Relaxed surfaces of Sc4ZrN4 (I4/m)

Miller indices refer to the conventional cell with roughly a = 7.1 Å, c = 4.5 Å. A slab's termination, or an adsorbate's site, needn't be the most stable one. Unless it was free, the lattice is the bulk crystal's, which may come from another functional.

A (001) slab with Sc8 beyond the crystal's formula (40 N, 48 Sc and 10 Zr atoms), relaxed in PBEsol:
98
Lattice="10.0861 0 0 0 10.0861 0 0 0 26.1839" pbc="T T F"
N 6.084 3.045 7.507
N 3.046 4.003 7.508
N 7.04 6.083 7.508
N 4.002 7.041 7.507
Sc 7.112 1.134 7.568
Sc 4.133 2.168 7.585
Sc 1.135 2.975 7.566
Sc 7.917 4.132 7.585
Zr 5.043 5.043 7.602
Sc 2.169 5.954 7.585
Sc 8.951 7.111 7.566
Sc 5.953 7.918 7.585
Sc 2.974 8.952 7.568
Zr 5.043 0 9.683
N 7.12 1.019 9.672
N 4.045 2.011 9.733
N 1.02 2.968 9.671
N 8.078 4.042 9.732
Zr 0 5.043 9.681
N 2.008 6.044 9.732
N 9.066 7.118 9.671
N 6.041 8.076 9.733
N 2.966 9.067 9.672
Sc 2.115 1.016 9.797
Sc 9.073 2.114 9.795
Sc 6.096 2.939 9.776
Sc 2.941 3.993 9.774
Sc 7.145 6.093 9.774
Sc 3.99 7.147 9.776
Sc 1.014 7.972 9.795
Sc 7.971 9.07 9.797
Zr 0 0 12.025
N 2.007 1.001 11.97
Sc 7.166 1.039 11.966
N 9.094 2 11.966
Sc 4.03 2.112 11.968
Sc 1.045 2.926 11.968
N 6.06 3.048 11.987
N 3.054 4.034 11.984
Sc 7.979 4.025 11.97
Zr 5.043 5.043 11.982
Sc 2.108 6.061 11.97
N 7.032 6.053 11.984
N 4.026 7.038 11.987
Sc 9.042 7.16 11.968
Sc 6.056 7.974 11.968
N 0.992 8.086 11.966
Sc 2.92 9.048 11.966
N 8.079 9.086 11.97
Zr 5.043 0 14.159
Sc 2.123 1.039 14.217
N 7.05 1.001 14.214
N 4.051 2 14.218
Sc 9.073 2.112 14.216
Sc 6.088 2.926 14.216
N 1.017 3.048 14.197
Sc 2.935 4.025 14.214
N 8.097 4.034 14.2
Zr 0 5.043 14.202
N 1.989 6.053 14.2
Sc 7.151 6.061 14.214
N 9.07 7.038 14.197
Sc 3.998 7.16 14.216
Sc 1.013 7.974 14.216
N 6.035 8.086 14.218
Sc 7.963 9.048 14.217
N 3.036 9.086 14.214
Sc 7.158 1.016 16.387
Sc 4.029 2.114 16.389
Sc 1.053 2.939 16.408
Sc 7.984 3.993 16.41
Sc 2.102 6.093 16.41
Sc 9.033 7.147 16.408
Sc 6.057 7.972 16.389
Sc 2.928 9.07 16.387
Zr 0 0 16.501
N 2.077 1.019 16.512
N 9.088 2.011 16.451
N 6.063 2.968 16.513
N 3.035 4.042 16.452
Zr 5.043 5.043 16.503
N 7.051 6.044 16.452
N 4.023 7.118 16.513
N 0.998 8.076 16.451
N 8.009 9.067 16.512
Sc 2.069 1.134 18.616
Sc 9.176 2.168 18.599
Sc 6.178 2.975 18.617
Sc 2.874 4.132 18.599
Zr 0 5.043 18.582
Sc 7.212 5.954 18.599
Sc 3.908 7.111 18.617
Sc 0.91 7.918 18.599
Sc 8.017 8.952 18.616
N 1.041 3.045 18.677
N 8.089 4.003 18.676
N 1.997 6.083 18.676
N 9.045 7.041 18.677

A (001) slab (20 N, 20 Sc and 5 Zr atoms), relaxed in PBEsol:
45
Lattice="7.1319 0 0 0 7.1319 0 0 0 23.9471" pbc="T T F"
Zr 0 0 7.495
N 5.028 0.701 7.508
N 0.701 2.104 7.508
N 6.431 5.028 7.508
N 2.104 6.431 7.508
Sc 2.786 1.324 7.574
Sc 5.808 2.786 7.574
Sc 1.324 4.345 7.574
Sc 4.345 5.808 7.574
N 2.85 1.424 9.714
N 5.708 2.85 9.714
Zr 3.566 3.566 9.729
N 1.424 4.282 9.714
N 4.282 5.708 9.714
Sc 4.901 0.771 9.759
Sc 0.771 2.231 9.759
Sc 6.361 4.901 9.759
Sc 2.231 6.361 9.759
Zr 0 0 11.974
N 5.008 0.703 11.974
Sc 2.797 1.345 11.974
N 0.703 2.124 11.974
Sc 5.787 2.797 11.974
Sc 1.345 4.335 11.974
N 6.429 5.008 11.974
Sc 4.335 5.787 11.974
N 2.124 6.429 11.974
Sc 4.901 0.771 14.188
N 2.85 1.424 14.233
Sc 0.771 2.231 14.188
N 5.708 2.85 14.233
Zr 3.566 3.566 14.218
N 1.424 4.282 14.233
Sc 6.361 4.901 14.188
N 4.282 5.708 14.233
Sc 2.231 6.361 14.188
N 5.028 0.701 16.439
Sc 2.786 1.324 16.373
N 0.701 2.104 16.439
Sc 5.808 2.786 16.373
Sc 1.324 4.345 16.373
N 6.431 5.028 16.439
Sc 4.345 5.808 16.373
N 2.104 6.431 16.439
Zr 0 0 16.452

A (001) slab with N2Sc4Zr beyond the crystal's formula (38 N, 40 Sc and 10 Zr atoms), relaxed in PBEsol:
88
Lattice="7.1319 0 0 0 14.2639 0 0 0 23.9471" pbc="T T F"
Zr 7.043 0.072 7.483
N 5.027 0.703 7.468
N 0.706 2.104 7.496
N 6.424 5.031 7.513
N 2.1 6.428 7.51
Zr 7.126 7.132 7.502
N 5.017 7.831 7.511
N 0.699 9.253 7.504
Sc 1.274 11.368 7.547
N 6.436 12.18 7.503
Sc 2.831 1.437 7.577
Sc 5.8 2.833 7.589
Sc 1.323 4.356 7.582
Sc 4.342 5.808 7.582
Sc 2.791 8.444 7.581
Sc 5.776 9.903 7.588
Sc 4.417 12.893 7.565
N 2.846 1.417 9.716
N 5.709 2.857 9.725
Zr 3.565 3.563 9.728
N 1.421 4.288 9.72
N 4.281 5.712 9.718
N 2.845 8.552 9.716
N 5.707 9.98 9.718
Zr 3.565 10.706 9.715
N 1.428 11.414 9.695
Sc 6.38 12.044 9.749
N 4.28 12.844 9.703
Sc 4.904 0.771 9.754
Sc 0.769 2.214 9.752
Sc 6.362 4.901 9.768
Sc 2.227 6.36 9.766
Sc 4.9 7.904 9.766
Sc 0.766 9.357 9.765
Sc 2.236 13.496 9.792
Zr 0 0 11.974
N 5.008 0.702 11.98
Sc 2.795 1.35 11.972
N 0.699 2.119 11.974
Sc 5.785 2.801 11.974
Sc 1.346 4.327 11.974
N 6.43 5.006 11.976
Sc 4.334 5.784 11.975
N 2.124 6.432 11.974
Zr 0 7.132 11.974
N 5.008 7.832 11.973
Sc 2.798 8.48 11.972
N 0.702 9.258 11.972
Sc 5.785 9.937 11.973
Sc 1.347 11.463 11.973
N 6.433 12.145 11.973
Sc 4.337 12.914 11.975
N 2.124 13.561 11.967
Sc 4.896 0.768 14.156
N 2.852 1.42 14.244
Sc 0.752 2.22 14.199
Zr 3.566 3.558 14.232
N 1.425 4.284 14.229
Sc 6.366 4.907 14.182
N 4.287 5.712 14.231
Sc 2.232 6.36 14.181
Sc 4.905 7.904 14.181
N 2.851 8.552 14.229
Sc 0.77 9.363 14.179
N 5.711 9.976 14.227
Zr 3.567 10.701 14.22
N 1.423 11.407 14.222
Sc 6.363 12.049 14.195
N 4.286 12.847 14.232
Sc 2.228 13.492 14.193
N 5.704 2.849 14.252
Sc 2.715 1.371 16.382
N 0.696 2.084 16.444
Sc 5.858 2.896 16.4
Sc 1.356 4.361 16.359
N 6.433 5.011 16.443
Sc 4.341 5.82 16.366
N 2.115 6.433 16.436
Zr 0.006 7.132 16.446
N 5.032 7.835 16.437
Sc 2.789 8.456 16.366
N 0.708 9.233 16.434
Sc 5.809 9.908 16.365
Sc 1.332 11.431 16.358
Sc 4.301 12.827 16.37
N 6.426 12.16 16.451
N 2.105 13.561 16.479
Zr 0.089 14.191 16.464

A (001) slab with Sc4Zr beyond the crystal's formula (36 N, 40 Sc and 10 Zr atoms), relaxed in PBEsol:
86
Lattice="7.1319 0 0 0 14.2639 0 0 0 23.9471" pbc="T T F"
N 5.007 0.66 7.506
N 2.125 6.472 7.506
Zr 0.043 7.29 7.48
N 5.055 7.854 7.504
N 0.714 9.268 7.481
N 6.418 12.127 7.481
N 2.077 13.542 7.504
Zr 7.089 14.105 7.48
Sc 2.862 1.257 7.568
Sc 5.685 2.684 7.563
Sc 1.447 4.448 7.563
Sc 4.27 5.875 7.568
Sc 2.834 8.518 7.596
Sc 5.787 9.963 7.59
Sc 1.345 11.433 7.59
Sc 4.298 12.878 7.596
N 2.834 1.412 9.704
N 5.726 2.839 9.687
Zr 3.566 3.566 9.675
N 1.406 4.293 9.687
N 4.298 5.72 9.704
N 2.861 8.568 9.729
N 5.716 9.982 9.733
Zr 3.566 10.698 9.737
N 1.416 11.414 9.733
N 4.271 12.828 9.729
Sc 4.913 0.746 9.761
Sc 0.771 2.235 9.787
Sc 6.361 4.897 9.787
Sc 2.219 6.386 9.761
Sc 4.922 7.897 9.755
Sc 0.774 9.365 9.766
Sc 6.358 12.031 9.766
Sc 2.21 13.499 9.755
Zr 7.126 -0.001 11.974
N 5.003 0.696 11.974
Sc 2.808 1.352 11.974
N 0.702 2.129 11.974
Sc 5.772 2.793 11.974
Sc 1.36 4.339 11.974
N 6.43 5.003 11.974
Sc 4.324 5.78 11.974
N 2.129 6.435 11.974
Zr 0.006 7.133 11.974
N 5.02 7.827 11.974
Sc 2.81 8.478 11.974
N 0.699 9.25 11.974
Sc 5.789 9.928 11.974
Sc 1.343 11.468 11.974
N 6.433 12.145 11.974
Sc 4.322 12.918 11.974
N 2.112 13.569 11.974
Sc 4.913 0.746 14.186
N 2.834 1.412 14.244
Sc 0.771 2.235 14.16
Sc 6.361 4.897 14.16
N 4.298 5.72 14.244
Sc 2.219 6.386 14.186
Sc 4.922 7.897 14.192
N 2.861 8.568 14.218
Sc 0.774 9.365 14.181
N 5.716 9.982 14.214
Zr 3.566 10.698 14.21
N 1.416 11.414 14.214
Sc 6.358 12.031 14.181
N 4.271 12.828 14.218
Sc 2.21 13.499 14.192
N 5.726 2.839 14.26
Zr 3.566 3.566 14.272
N 1.406 4.293 14.26
N 5.007 0.66 16.441
Sc 2.862 1.257 16.379
Sc 5.685 2.684 16.384
Sc 1.447 4.448 16.384
Sc 4.27 5.875 16.379
N 2.125 6.472 16.441
N 5.055 7.854 16.443
Sc 2.834 8.518 16.351
Sc 5.787 9.963 16.358
Sc 1.345 11.433 16.358
Sc 4.298 12.878 16.351
N 2.077 13.542 16.443
Zr 0.043 7.29 16.468
N 0.714 9.268 16.467
N 6.418 12.127 16.467
Zr 7.089 14.105 16.468
